Relaxed structures from a DFT study of interstitial H in amorphous In-Ga-Zn oxide (In:Ga:Zn = 1:3:6)

They can include metastable forms and reference structures, such as a clean host or a free molecule. Learned potentials proposed many of the starting structures, and made any amorphous part.

A periodic cell (Ga21HIn7O84Zn42, charge +1), relaxed in r2SCAN:
155
Lattice="12.5287 0 0 0 12.5287 0 0 0 12.5287" pbc="T T T"
Zn 9.3 4.329 0.006
O 1.611 5.077 0.133
O 10.443 5.961 0.051
O 4.661 6.978 0.15
Zn 11.674 1.808 0.253
O 4.631 11.942 0.297
In 8.467 8.852 0.521
Ga 9.42 12.157 0.614
O 7.46 5.159 0.795
O 6.555 1.825 0.907
O 10.488 3.152 0.948
O 3.222 9.237 0.947
O 6.61 9.658 1.036
Zn 4.003 5.24 1.106
Ga 6.479 3.612 1.317
O 9.693 10.423 1.264
Zn 4.994 8.496 1.382
O 0.162 9.95 1.463
Zn 4.931 0.701 1.706
O 0.236 0.93 1.668
Zn 1.891 2.076 1.678
Zn 1.443 8.378 1.666
O 0.079 6.658 1.768
Zn 1.087 11.689 1.806
Ga 1.222 5.222 1.976
Zn 10.689 6.748 2.022
O 9.38 0.636 2.127
O 8.801 7.552 2.063
O 2.846 5.959 2.377
O 5.153 4.115 2.5
Ga 11.16 10.154 2.468
O 3.414 1.379 2.646
O 1.005 3.559 2.64
Zn 7.969 5.87 2.573
O 8.042 3.124 2.725
Ga 9.976 3.403 2.671
Zn 7.005 10.726 2.683
O 6.421 12.463 2.728
Ga 7.747 1.207 2.784
Zn 11.237 0.797 2.97
O 9.904 5.219 3.052
O 4.952 7.97 3.202
O 10.977 8.558 3.343
O 2.027 11.43 3.543
O 1.947 8.179 3.634
O 11.421 11.548 3.62
Ga 3.439 7.062 3.716
Zn 9.071 8.52 3.842
O 10.954 2.459 3.939
Ga 2.77 0.509 4.101
O 7.582 9.671 4.068
Ga 5.343 4.694 4.176
O 7.058 5.434 4.218
Zn 0.082 8.127 4.455
Zn 5.788 9.059 4.528
Zn 2.562 9.815 4.591
O 7.851 1.406 4.663
In 0.619 3.093 4.653
Zn 7.704 3.408 4.766
O 1.176 1.118 4.852
Zn 10.078 5.677 4.944
O 4.274 5.92 4.914
Zn 0.319 11.739 4.924
O 4.051 0.49 5.414
O 1.628 4.829 5.408
O 11.757 6.653 5.359
O 9.039 7.34 5.389
O 0.727 9.745 5.449
O 4.301 10.032 5.363
O 5.726 3.378 5.557
Zn 7.182 6.737 5.67
O 9.144 4.129 5.808
Zn 10.373 2.559 5.905
Ga 8.044 0.307 6.105
Ga 5.127 1.727 6.175
O 11.906 3.695 6.254
O 6.391 8.407 6.319
Ga 0.141 5.402 6.362
Zn 3.045 5.697 6.414
O 8.699 11.158 6.428
Zn 4.708 11.542 6.515
Zn 7.934 9.482 6.683
O 3.076 7.58 6.754
Zn 10.281 7.728 6.838
O 6.355 0.477 6.919
O 9.575 1.092 6.894
Zn 4.556 8.697 7.034
O 12.345 11.806 6.964
Ga 0.255 9.957 7.21
Zn 10.375 11.668 7.32
Zn 5.759 4.373 7.407
O 7.119 5.782 7.361
O 11.107 9.308 7.56
O 10.592 6.01 7.746
In 8.984 4.68 7.83
O 4.436 1.979 7.888
O 3.859 4.625 7.853
O 0.793 6.182 7.928
Zn 0.718 0.562 8.149
O 4.329 10.591 8.146
O 1.269 2.505 8.219
O 8.664 8.455 8.239
Zn 2.011 7.675 8.325
Ga 3.007 2.989 8.435
O 7.103 3.363 8.489
O 1.397 9.476 8.517
Zn 6.175 1.536 8.823
Zn 9.435 1.567 8.816
O 10.137 3.334 8.924
Ga 11.876 6.101 9.05
In 7.162 7.193 8.953
O 5.36 8.167 9.045
O 11.438 0.864 9.171
Zn 2.564 10.802 9.227
O 9.711 11.277 9.277
In 12.093 2.943 9.436
O 1.943 0.007 9.517
H 4.066 7.529 9.577
In 10.272 9.186 9.562
O 7.864 0.969 9.738
Zn 4.019 5.322 9.739
Ga 5.121 9.878 9.657
O 8.496 5.663 9.819
O 3.211 7.073 9.898
Zn 7.98 11.596 9.967
Ga 7.298 4.214 10.114
O 3.208 3.581 10.246
O 5.933 5.506 10.185
O 11.348 7.402 10.24
O 12.437 4.872 10.323
Ga 11.091 12.047 10.374
O 6.537 10.559 10.489
O 11.734 10.367 10.643
O 5.582 1.717 10.745
O 3.615 9.886 10.785
Zn 9.626 6.674 11.006
O 8.805 8.444 11.101
Zn 1.695 0.669 11.285
O 0.321 2.171 11.269
O 8.031 3.236 11.468
Zn 1.594 3.595 11.523
Ga 7.246 1.511 11.606
Ga 4.266 2.651 11.559
Zn 3.11 7.929 11.74
O 10.689 0.262 12.002
In 12.505 6.344 11.999
Zn 0.42 9.884 11.976
Zn 6.077 5.877 12.085
O 1.177 8.065 12.104
O 7.878 12.297 12.135
Zn 6.261 11.16 12.311
O 2.771 1.997 12.402
Ga 3.325 10.76 12.444
O 1.655 11.527 12.372
O 5.037 4.062 12.473

A periodic cell (Ga21HIn7O84Zn42, charge +1), relaxed in HSE06:
155
Lattice="12.5287 0 0 0 12.5287 0 0 0 12.5287" pbc="T T T"
Zn 9.3 4.317 0.003
O 10.44 5.952 0.032
O 1.554 5.063 0.124
Zn 11.671 1.804 0.247
O 4.671 6.969 0.159
O 4.636 11.914 0.315
In 8.483 8.863 0.536
Ga 9.413 12.165 0.616
O 7.456 5.142 0.798
O 6.542 1.831 0.893
O 3.219 9.224 0.926
O 10.48 3.145 0.954
O 6.626 9.655 1.024
Zn 4.034 5.251 1.136
Ga 6.474 3.604 1.315
O 9.684 10.436 1.278
Zn 4.998 8.497 1.375
O 0.154 9.955 1.461
Zn 4.944 0.689 1.708
O 0.243 0.934 1.662
Zn 1.899 2.08 1.685
Zn 1.425 8.37 1.659
O 0.066 6.651 1.765
Zn 1.084 11.688 1.806
Ga 1.209 5.22 1.961
Zn 10.68 6.728 2.01
O 9.383 0.638 2.128
O 8.805 7.546 2.053
O 2.826 5.973 2.353
O 5.163 4.124 2.503
Ga 11.159 10.162 2.47
O 3.419 1.367 2.645
Zn 7.972 5.86 2.57
O 8.039 3.112 2.732
Ga 9.969 3.397 2.672
O 1.02 3.569 2.655
Zn 7.019 10.729 2.666
O 6.445 12.471 2.731
Ga 7.766 1.203 2.811
Zn 11.247 0.802 2.964
O 9.897 5.21 3.057
O 4.935 7.983 3.197
O 10.974 8.575 3.344
O 1.941 8.181 3.631
O 2.023 11.441 3.552
O 11.432 11.555 3.614
Ga 3.429 7.064 3.693
Zn 9.068 8.514 3.839
O 10.949 2.459 3.933
O 7.574 9.663 4.05
Ga 2.767 0.517 4.103
Ga 5.343 4.697 4.18
O 7.051 5.436 4.22
Zn 0.073 8.137 4.458
Zn 5.786 9.057 4.53
Zn 2.556 9.818 4.583
O 7.862 1.407 4.68
In 0.627 3.1 4.654
O 1.18 1.136 4.847
Zn 7.701 3.412 4.771
Zn 10.088 5.671 4.95
O 4.25 5.913 4.882
Zn 0.321 11.739 4.927
O 4.041 0.5 5.421
O 1.636 4.81 5.43
O 11.767 6.649 5.363
O 9.051 7.342 5.391
O 4.298 10.033 5.363
O 0.726 9.749 5.458
O 5.717 3.375 5.552
Zn 7.205 6.735 5.679
O 9.138 4.128 5.821
Zn 10.37 2.56 5.895
Ga 8.041 0.311 6.12
Ga 5.119 1.729 6.179
O 11.902 3.708 6.222
O 6.397 8.404 6.316
Ga 0.152 5.402 6.36
Zn 3.058 5.696 6.408
O 8.684 11.162 6.435
Zn 4.701 11.543 6.509
Zn 7.938 9.477 6.705
O 3.098 7.567 6.779
Zn 10.293 7.72 6.845
O 6.349 0.486 6.915
O 9.573 1.092 6.899
Zn 4.562 8.704 7.032
O 12.34 11.808 6.968
Ga 0.247 9.964 7.213
Zn 10.366 11.673 7.324
Zn 5.765 4.362 7.408
O 7.127 5.774 7.365
O 11.107 9.306 7.57
O 10.584 6.004 7.748
In 8.99 4.678 7.833
O 4.427 1.988 7.884
O 3.864 4.62 7.853
O 0.781 6.192 7.924
O 4.346 10.581 8.144
Zn 0.711 0.564 8.166
O 1.261 2.515 8.237
Zn 2.01 7.679 8.324
O 8.665 8.451 8.258
Ga 3.001 2.996 8.435
O 7.108 3.363 8.489
O 1.403 9.486 8.502
Zn 6.167 1.542 8.827
Zn 9.433 1.575 8.818
O 10.144 3.337 8.918
In 7.165 7.184 8.935
Ga 11.87 6.099 9.043
O 5.383 8.161 9.061
O 11.434 0.864 9.187
Zn 2.579 10.801 9.22
O 9.712 11.272 9.284
In 12.087 2.94 9.449
O 1.947 0.003 9.517
H 4.069 7.53 9.583
In 10.28 9.189 9.566
O 7.859 0.975 9.74
Zn 4.023 5.327 9.729
Ga 5.13 9.869 9.657
O 8.489 5.671 9.817
O 3.222 7.079 9.902
Zn 7.983 11.608 9.972
Ga 7.303 4.216 10.106
O 3.211 3.585 10.242
O 5.937 5.493 10.184
O 11.347 7.401 10.227
O 12.42 4.871 10.309
Ga 11.084 12.043 10.378
O 6.537 10.568 10.477
O 11.732 10.368 10.643
O 5.573 1.718 10.746
O 3.626 9.894 10.779
Zn 9.625 6.694 10.997
O 8.844 8.472 11.131
Zn 1.701 0.667 11.286
O 0.317 2.17 11.267
O 8.026 3.236 11.457
Zn 1.601 3.588 11.512
Ga 7.236 1.517 11.603
Ga 4.266 2.661 11.555
Zn 3.103 7.921 11.747
O 10.684 0.251 12.005
In 12.489 6.335 11.989
Zn 0.419 9.88 11.976
Zn 6.072 5.86 12.079
O 1.162 8.049 12.1
O 7.876 12.309 12.136
Zn 6.267 11.155 12.298
O 2.772 2.007 12.395
Ga 3.328 10.752 12.439
O 1.666 11.521 12.374
O 5.031 4.06 12.48

A periodic cell (Ga21In7O84Zn42), relaxed in r2SCAN:
154
Lattice="12.5287 0 0 0 12.5287 0 0 0 12.5287" pbc="T T T"
O 10.477 5.97 0.012
O 1.604 5.082 0.15
O 4.644 7 0.125
Zn 11.68 1.847 0.224
O 4.628 11.955 0.252
In 8.474 8.875 0.496
Ga 9.403 12.188 0.588
O 7.452 5.173 0.771
O 6.553 1.85 0.893
O 10.462 3.162 0.927
O 3.218 9.275 0.949
Zn 3.947 5.28 1.043
O 6.607 9.669 0.993
O 9.683 10.457 1.246
Ga 6.449 3.639 1.305
Zn 4.974 8.51 1.344
O 0.148 10.024 1.486
Zn 1.893 2.114 1.637
Zn 4.915 0.716 1.659
O 0.224 0.961 1.651
Zn 1.438 8.431 1.661
O 0.068 6.674 1.789
Zn 1.103 11.736 1.8
Ga 1.2 5.241 1.984
Zn 10.682 6.747 1.972
O 8.805 7.565 2.031
O 9.358 0.658 2.107
O 2.842 5.943 2.391
O 5.131 4.132 2.495
Zn 7.95 5.892 2.547
Ga 11.14 10.204 2.477
O 3.396 1.374 2.617
Ga 9.95 3.417 2.65
O 0.991 3.565 2.625
Zn 6.985 10.745 2.633
O 8.022 3.142 2.719
O 6.396 12.481 2.704
Ga 7.721 1.227 2.762
Zn 11.224 0.824 2.944
O 9.879 5.235 3.021
O 4.952 7.99 3.171
O 10.959 8.601 3.331
O 2.014 11.447 3.547
O 1.943 8.198 3.616
O 11.377 11.592 3.644
Ga 3.439 7.084 3.69
Zn 9.057 8.54 3.816
O 10.935 2.481 3.918
O 7.568 9.693 4.019
Ga 2.768 0.524 4.092
Ga 5.32 4.728 4.164
O 7.042 5.461 4.195
Zn 0.065 8.137 4.42
Zn 5.773 9.092 4.503
O 7.828 1.415 4.646
In 0.614 3.104 4.633
Zn 2.548 9.822 4.601
O 1.177 1.135 4.848
Zn 7.681 3.426 4.754
Zn 10.05 5.698 4.911
O 4.27 5.966 4.918
Zn 0.308 11.756 4.916
O 11.733 6.656 5.307
O 4.29 10.048 5.349
O 4.047 0.506 5.41
O 1.621 4.846 5.366
O 9.028 7.366 5.369
O 0.705 9.755 5.424
O 5.716 3.404 5.539
Zn 7.171 6.757 5.649
O 9.132 4.146 5.787
Zn 10.36 2.576 5.884
Ga 8.032 0.321 6.09
Ga 5.118 1.754 6.165
O 11.901 3.7 6.233
Ga 0.125 5.417 6.316
O 6.384 8.428 6.277
Zn 2.997 5.765 6.403
O 8.681 11.169 6.415
Zn 4.686 11.544 6.517
Zn 7.923 9.491 6.678
O 3.02 7.637 6.772
Zn 10.272 7.745 6.825
O 6.347 0.506 6.913
O 9.572 1.098 6.867
O 12.357 11.816 6.955
Zn 4.561 8.662 7.051
Ga 0.272 9.951 7.196
O 7.128 5.801 7.339
Zn 10.379 11.657 7.289
Zn 5.744 4.411 7.406
O 11.099 9.342 7.53
O 10.59 6.034 7.737
O 3.86 4.71 7.835
In 8.985 4.703 7.814
O 0.791 6.208 7.845
O 4.433 2.05 7.869
Zn 0.732 0.583 8.136
O 4.33 10.6 8.149
O 1.286 2.535 8.211
O 8.672 8.467 8.222
Ga 3.017 3.086 8.429
O 7.103 3.386 8.466
Zn 2.099 7.664 8.462
O 1.398 9.485 8.508
Zn 6.166 1.569 8.803
Zn 9.426 1.576 8.789
O 10.134 3.34 8.886
In 7.162 7.205 8.945
Ga 11.925 6.13 9.008
O 5.356 8.127 8.98
O 11.439 0.885 9.149
Zn 2.565 10.812 9.207
O 9.697 11.298 9.255
In 12.092 2.963 9.405
O 1.938 0.016 9.511
In 10.281 9.206 9.541
Ga 5.099 9.797 9.641
O 7.854 0.976 9.712
Zn 3.982 5.585 9.684
O 8.492 5.677 9.81
Zn 7.946 11.598 9.92
Ga 7.277 4.234 10.096
O 2.7 6.86 10.091
O 3.223 3.648 10.222
O 5.915 5.522 10.16
O 11.373 7.425 10.2
O 12.436 4.887 10.294
O 6.523 10.532 10.447
Ga 11.071 12.077 10.352
O 11.713 10.401 10.642
O 5.581 1.759 10.724
O 3.599 9.878 10.772
Zn 9.661 6.683 10.967
O 8.835 8.454 11.083
O 0.33 2.216 11.25
Zn 1.713 0.716 11.267
O 8.032 3.252 11.438
Zn 1.6 3.681 11.428
Ga 4.256 2.714 11.509
Ga 7.238 1.532 11.586
Zn 3.066 7.929 11.63
In 0.035 6.389 11.95
O 10.669 0.304 11.977
Zn 0.388 9.949 11.996
Zn 6.056 5.898 12.058
O 7.858 12.313 12.109
O 1.126 8.15 12.182
Zn 6.246 11.158 12.255
O 2.783 2.031 12.378
Ga 3.315 10.768 12.421
O 1.657 11.569 12.364
O 5.033 4.089 12.47
Zn 9.295 4.358 12.508

A periodic cell (Ga21HIn7O84Zn42, net moment 1 μB), relaxed in r2SCAN:
155
Lattice="12.5287 0 0 0 12.5287 0 0 0 12.5287" pbc="T T T"
Zn 9.35 4.323 0.017
O 4.866 4.206 0.133
O 1.633 5.107 0.146
O 10.47 5.969 0.056
O 4.664 12.064 0.159
Zn 11.693 1.808 0.253
In 8.466 8.85 0.538
Zn 3.541 5.607 0.558
Ga 9.418 12.166 0.613
O 6.564 1.896 0.896
O 7.344 5.153 0.855
O 10.552 3.175 0.975
O 6.619 9.687 1.041
O 3.236 9.446 1.069
Zn 4.951 8.58 1.347
O 9.691 10.432 1.27
Ga 6.301 3.658 1.383
O 0.158 10.034 1.511
Zn 1.885 2.098 1.642
Zn 4.941 0.752 1.673
O 0.215 0.93 1.692
Zn 1.504 8.51 1.685
O 0.098 6.641 1.788
Zn 1.147 11.736 1.845
Ga 1.232 5.221 2.044
Zn 10.702 6.741 2.021
O 9.381 0.645 2.12
O 8.796 7.531 2.064
O 2.943 5.822 2.358
Ga 11.146 10.181 2.504
O 3.304 1.168 2.556
O 0.99 3.541 2.64
Zn 7.975 5.836 2.59
Ga 10.017 3.407 2.695
Zn 7.025 10.762 2.7
O 6.439 12.492 2.663
Ga 7.746 1.261 2.766
O 8.135 3.136 2.768
O 5.244 3.5 2.831
Zn 11.223 0.786 2.985
O 9.923 5.231 3.068
O 4.979 7.945 3.142
O 10.972 8.555 3.33
Ga 3.483 7.008 3.638
O 1.973 8.125 3.611
O 1.967 11.38 3.637
O 11.347 11.55 3.697
Zn 9.063 8.497 3.841
O 10.983 2.454 3.971
Ga 2.753 0.465 4.129
O 7.577 9.661 4.051
Ga 5.31 4.602 4.207
O 7.01 5.42 4.208
Zn 0.076 8.076 4.433
Zn 5.778 9.031 4.503
O 7.851 1.379 4.657
In 0.604 3.063 4.658
Zn 2.551 9.743 4.652
Zn 7.691 3.392 4.764
O 1.178 1.106 4.888
O 4.275 5.895 4.893
Zn 0.305 11.696 4.941
Zn 10.034 5.671 4.964
O 4.045 0.486 5.429
O 1.601 4.833 5.356
O 11.719 6.63 5.356
O 9.014 7.348 5.411
O 4.309 10.008 5.365
O 0.703 9.666 5.458
O 5.759 3.378 5.663
Zn 7.154 6.699 5.672
O 9.125 4.125 5.835
Zn 10.357 2.559 5.929
Ga 8.042 0.274 6.087
Ga 5.128 1.721 6.192
O 11.914 3.66 6.293
Ga 0.12 5.38 6.342
O 6.387 8.388 6.289
Zn 3.008 5.726 6.378
O 8.7 11.127 6.434
Zn 4.76 11.51 6.502
Zn 7.937 9.443 6.685
O 3.039 7.599 6.759
O 6.341 0.432 6.878
O 9.56 1.068 6.897
Zn 10.267 7.704 6.873
O 12.361 11.769 6.972
Zn 4.576 8.626 7.067
Ga 0.265 9.907 7.224
Zn 10.38 11.645 7.325
O 7.112 5.783 7.386
Zn 5.75 4.366 7.454
O 11.106 9.291 7.589
O 3.853 4.7 7.847
O 10.568 6.004 7.807
O 4.437 2.045 7.899
In 8.953 4.673 7.872
O 0.777 6.173 7.871
Zn 0.741 0.556 8.139
O 1.296 2.514 8.242
O 4.366 10.578 8.165
O 8.661 8.444 8.262
Zn 2.082 7.631 8.421
Ga 3.019 3.084 8.465
O 7.105 3.344 8.515
O 1.433 9.467 8.514
Zn 9.392 1.556 8.81
Zn 6.121 1.528 8.879
O 10.127 3.305 8.908
In 7.158 7.178 8.993
O 5.342 8.098 9.017
O 11.443 0.846 9.145
Ga 11.925 6.096 9.053
Zn 2.59 10.814 9.188
H 5.295 12.506 9.233
O 9.686 11.277 9.292
In 12.079 2.928 9.399
O 1.959 0.008 9.514
In 10.269 9.182 9.585
Zn 3.989 5.607 9.666
Ga 5.131 9.784 9.668
O 7.83 0.969 9.765
O 8.449 5.644 9.861
Zn 7.939 11.593 9.979
O 2.656 6.836 10.071
O 3.197 3.691 10.25
Ga 7.22 4.172 10.168
O 12.444 4.855 10.345
O 5.88 5.48 10.251
O 11.384 7.392 10.256
Ga 11.076 12.055 10.366
O 6.563 10.459 10.512
O 11.727 10.38 10.655
O 5.687 2.123 10.774
O 3.614 9.911 10.796
Zn 9.643 6.64 10.993
O 8.845 8.425 11.128
Zn 1.726 0.734 11.262
O 0.313 2.195 11.254
Zn 1.527 3.708 11.381
O 8.138 3.26 11.468
Zn 3.043 8.059 11.472
Ga 4.227 2.827 11.589
Ga 7.281 1.579 11.652
O 10.68 0.278 11.992
In 0.025 6.436 11.995
Zn 0.403 9.987 12.028
Zn 6.015 5.92 12.146
O 7.871 12.329 12.138
O 1.183 8.182 12.219
Zn 6.272 11.164 12.306
O 2.764 2.058 12.381
Ga 3.343 10.856 12.441
O 1.66 11.601 12.38
O 4.607 7.172 12.512

A periodic cell (Ga21HIn7O84Zn42, net moment 1 μB), relaxed in HSE06:
155
Lattice="12.5287 0 0 0 12.5287 0 0 0 12.5287" pbc="T T T"
O 4.918 4.2 0.015
O 10.471 5.958 0.034
O 4.604 7.15 0.021
O 1.645 5.102 0.15
O 4.661 11.993 0.245
Zn 11.707 1.783 0.255
Zn 3.587 5.537 0.578
In 8.474 8.845 0.56
Ga 9.419 12.152 0.613
O 6.503 1.896 0.801
O 7.369 5.133 0.836
O 10.517 3.138 0.936
O 6.626 9.693 1.039
O 3.214 9.38 1.059
Ga 6.311 3.64 1.311
O 9.686 10.435 1.318
Zn 4.965 8.57 1.36
Zn 1.912 2.11 1.648
O 0.15 10.037 1.577
Zn 4.985 0.77 1.674
O 0.239 0.941 1.711
Zn 1.495 8.462 1.706
O 0.102 6.629 1.804
Zn 1.151 11.744 1.888
Ga 1.251 5.224 2.044
Zn 10.698 6.727 2.008
O 9.414 0.632 2.12
O 8.805 7.526 2.083
O 2.948 5.854 2.347
O 3.33 1.18 2.549
O 1.006 3.55 2.64
Zn 7.998 5.814 2.563
Ga 11.126 10.192 2.561
Zn 7.071 10.789 2.643
O 6.487 0.005 2.693
Ga 10.021 3.386 2.663
O 5.22 3.564 2.738
O 8.141 3.094 2.767
Ga 7.822 1.233 2.854
Zn 11.243 0.786 2.99
O 9.938 5.2 3.051
O 4.947 8.032 3.189
O 10.975 8.562 3.358
Ga 3.498 7.013 3.646
O 1.989 8.12 3.636
O 2.03 11.38 3.656
O 11.377 11.566 3.729
Zn 9.05 8.502 3.845
O 10.987 2.461 3.959
Ga 2.783 0.485 4.115
O 7.61 9.739 4.053
Ga 5.339 4.586 4.161
O 7.037 5.388 4.187
Zn 0.088 8.065 4.426
Zn 5.822 9.105 4.502
In 0.6 3.046 4.638
O 7.934 1.387 4.718
Zn 2.577 9.732 4.678
Zn 7.727 3.408 4.769
O 1.212 1.109 4.885
Zn 10.078 5.654 4.939
O 4.299 5.864 4.853
Zn 0.345 11.709 4.955
O 1.601 4.783 5.34
O 4.102 0.51 5.379
O 11.758 6.609 5.366
O 9.064 7.328 5.394
O 0.709 9.679 5.43
O 4.318 9.982 5.531
O 5.775 3.379 5.634
Zn 7.227 6.66 5.647
Zn 10.36 2.567 5.931
O 9.141 4.146 5.867
Ga 8.069 0.29 6.157
Ga 5.15 1.737 6.19
O 6.458 8.354 6.209
O 11.937 3.635 6.284
Ga 0.144 5.348 6.348
Zn 3.029 5.633 6.328
O 8.714 11.15 6.529
Zn 4.709 11.567 6.517
O 3.038 7.512 6.678
Zn 7.972 9.441 6.703
Zn 10.325 7.675 6.841
O 6.37 0.486 6.919
O 9.597 1.081 6.942
Zn 4.635 8.422 6.924
O 12.399 11.758 7.006
Ga 0.279 9.892 7.183
Zn 5.778 4.392 7.422
O 7.109 5.829 7.399
Zn 10.417 11.7 7.368
O 11.131 9.271 7.573
O 3.874 4.669 7.833
O 10.62 6.003 7.808
O 4.418 1.991 7.881
In 8.982 4.731 7.887
O 0.814 6.11 7.88
Zn 0.793 0.543 8.173
O 1.319 2.479 8.28
O 8.656 8.448 8.275
Ga 3.042 3.063 8.449
Zn 2.139 7.569 8.372
O 1.505 9.403 8.391
O 4.332 11.299 8.413
O 7.107 3.409 8.533
Zn 6.164 1.566 8.826
Zn 9.397 1.606 8.843
O 5.327 8.441 8.809
H 3.613 11.863 8.782
O 10.145 3.345 8.934
In 7.07 7.275 8.956
Ga 11.963 6.094 9.061
O 11.467 0.853 9.156
In 12.093 2.931 9.409
O 9.771 11.221 9.408
In 10.318 9.159 9.54
O 2.018 12.441 9.547
Ga 4.925 10.008 9.648
O 7.841 0.936 9.734
Zn 3.973 5.541 9.683
O 8.466 5.739 9.835
Zn 1.688 10.588 9.825
Zn 7.972 11.554 10.007
Ga 7.258 4.307 10.137
O 2.737 6.872 10.051
O 3.224 3.666 10.231
O 5.902 5.625 10.197
O 11.422 7.408 10.241
O 12.473 4.851 10.351
Ga 11.168 12.056 10.379
O 12.141 10.484 10.478
O 6.439 10.563 10.458
O 5.582 1.861 10.719
O 3.446 9.929 10.807
Zn 9.644 6.723 11.006
O 8.996 8.564 11.16
Zn 1.761 0.747 11.282
O 0.324 2.184 11.254
O 8.049 3.278 11.422
Zn 1.554 3.695 11.388
Zn 3.032 8.027 11.533
Ga 7.234 1.562 11.581
Ga 4.264 2.771 11.551
O 10.77 0.161 12.04
In 0.013 6.405 12.01
Zn 6.061 5.982 12.133
O 7.896 12.329 12.12
O 1.133 8.165 12.227
Zn 0.312 9.97 12.173
Zn 6.28 11.163 12.287
O 2.777 2.083 12.372
O 1.66 11.607 12.416
Zn 9.322 4.308 12.516
Ga 3.324 10.833 12.503

A periodic cell (Ga21HIn7O84Zn42, charge -1), relaxed in r2SCAN:
155
Lattice="12.5287 0 0 0 12.5287 0 0 0 12.5287" pbc="T T T"
O 10.473 5.935 0.047
O 1.593 5.11 0.117
Zn 11.737 1.807 0.237
O 4.791 4.306 0.176
O 4.711 12.032 0.217
Zn 3.469 5.722 0.503
In 8.469 8.87 0.537
Ga 9.422 12.191 0.607
O 6.406 1.943 0.762
O 7.302 5.143 0.848
O 10.581 3.16 0.975
O 6.625 9.701 1.043
O 3.25 9.505 1.117
Zn 4.949 8.605 1.347
O 9.701 10.452 1.257
Ga 6.241 3.67 1.368
O 0.179 10.045 1.504
Zn 1.917 2.112 1.621
Zn 4.95 0.797 1.664
O 0.247 0.938 1.682
Zn 1.547 8.538 1.682
O 0.071 6.639 1.778
Zn 1.183 11.744 1.835
Ga 1.211 5.22 2.026
Zn 10.675 6.726 2.003
O 9.424 0.651 2.13
O 8.781 7.531 2.059
O 2.915 5.846 2.325
Ga 11.158 10.19 2.484
O 3.304 1.157 2.562
O 0.997 3.541 2.63
Zn 7.948 5.831 2.571
O 6.475 0.028 2.664
Ga 10.01 3.397 2.683
Zn 7.011 10.801 2.665
O 8.128 3.097 2.767
Ga 7.827 1.233 2.871
O 5.253 3.454 2.854
Zn 11.275 0.807 2.989
O 9.892 5.219 3.05
O 5.01 7.906 3.124
O 10.967 8.566 3.312
Ga 3.495 6.994 3.624
O 1.983 8.115 3.6
O 1.959 11.389 3.644
O 11.357 11.558 3.674
Zn 9.059 8.521 3.833
O 10.971 2.466 3.986
O 7.589 9.71 4.023
Ga 2.747 0.476 4.144
Ga 5.325 4.56 4.228
O 7.012 5.411 4.218
Zn 0.07 8.066 4.413
Zn 5.806 9.027 4.476
Zn 2.545 9.737 4.633
O 7.943 1.377 4.721
In 0.592 3.067 4.653
Zn 7.714 3.398 4.788
O 1.149 1.111 4.86
Zn 10.028 5.676 4.943
O 4.265 5.853 4.864
Zn 0.299 11.678 4.932
O 11.728 6.597 5.312
O 4.318 10.007 5.266
O 1.601 4.82 5.358
O 9.024 7.358 5.4
O 0.7 9.639 5.449
O 3.986 0.511 5.489
O 5.787 3.325 5.679
Zn 7.157 6.719 5.679
O 9.127 4.168 5.856
Zn 10.33 2.592 5.986
Ga 8.046 0.218 6.123
Ga 5.162 1.668 6.266
O 11.92 3.65 6.31
Ga 0.118 5.375 6.339
O 6.426 8.442 6.279
Zn 3.024 5.701 6.372
Zn 4.791 11.458 6.43
O 8.82 11.137 6.498
O 3.089 7.574 6.738
Zn 7.986 9.479 6.736
O 6.311 0.282 6.808
Zn 10.258 7.702 6.875
O 12.386 11.765 6.936
O 9.459 1.151 6.996
Zn 4.613 8.614 7.087
Ga 0.261 9.911 7.218
O 7.072 5.819 7.388
Zn 5.812 4.294 7.471
Zn 10.433 11.938 7.495
O 11.194 9.162 7.664
O 3.895 4.669 7.823
O 10.614 6.008 7.807
In 8.959 4.762 7.912
O 0.805 6.177 7.851
O 4.479 2.039 7.959
Zn 0.847 0.509 8.118
O 4.408 10.459 8.075
O 1.314 2.499 8.212
O 8.68 8.421 8.282
Zn 2.084 7.67 8.369
Ga 3.026 3.079 8.456
O 7.309 3.391 8.46
O 1.488 9.517 8.477
Zn 8.79 1.894 8.724
O 10.106 3.266 8.864
In 7.145 7.175 9.029
O 11.592 0.714 9.077
Ga 11.973 6.078 9.054
O 5.348 8.11 9.059
Zn 2.696 10.836 9.134
Zn 5.534 0.994 9.257
In 12.028 2.815 9.335
O 9.693 11.281 9.338
O 2.093 0.034 9.483
Zn 3.978 5.633 9.608
In 10.297 9.182 9.601
Ga 5.199 9.847 9.653
O 7.557 0.91 9.774
O 8.406 5.645 9.904
H 4.98 12.221 9.925
O 2.626 6.84 10.026
Zn 7.943 11.587 9.999
O 3.144 3.734 10.233
Ga 7.088 4.069 10.176
O 5.845 5.475 10.233
O 12.42 4.781 10.302
O 11.427 7.356 10.278
Ga 11.096 12.062 10.374
O 6.703 10.285 10.552
O 5.73 2.495 10.687
O 11.746 10.379 10.675
O 3.665 9.923 10.792
Zn 9.648 6.616 10.983
Zn 1.792 0.749 11.225
O 0.334 2.166 11.217
O 8.938 8.423 11.161
Zn 1.445 3.767 11.274
O 8.199 3.218 11.413
Zn 3.065 8.088 11.383
Ga 7.234 1.6 11.616
Ga 4.203 2.948 11.595
O 10.688 0.3 11.987
In 0.016 6.467 12.002
Zn 0.443 9.996 12.024
Zn 5.989 5.936 12.13
O 1.232 8.189 12.223
Zn 6.286 11.15 12.246
O 7.869 12.36 12.153
O 2.826 2.038 12.375
Ga 3.371 10.868 12.432
O 1.69 11.617 12.362
Zn 9.402 4.27 12.471
O 4.602 7.231 12.474
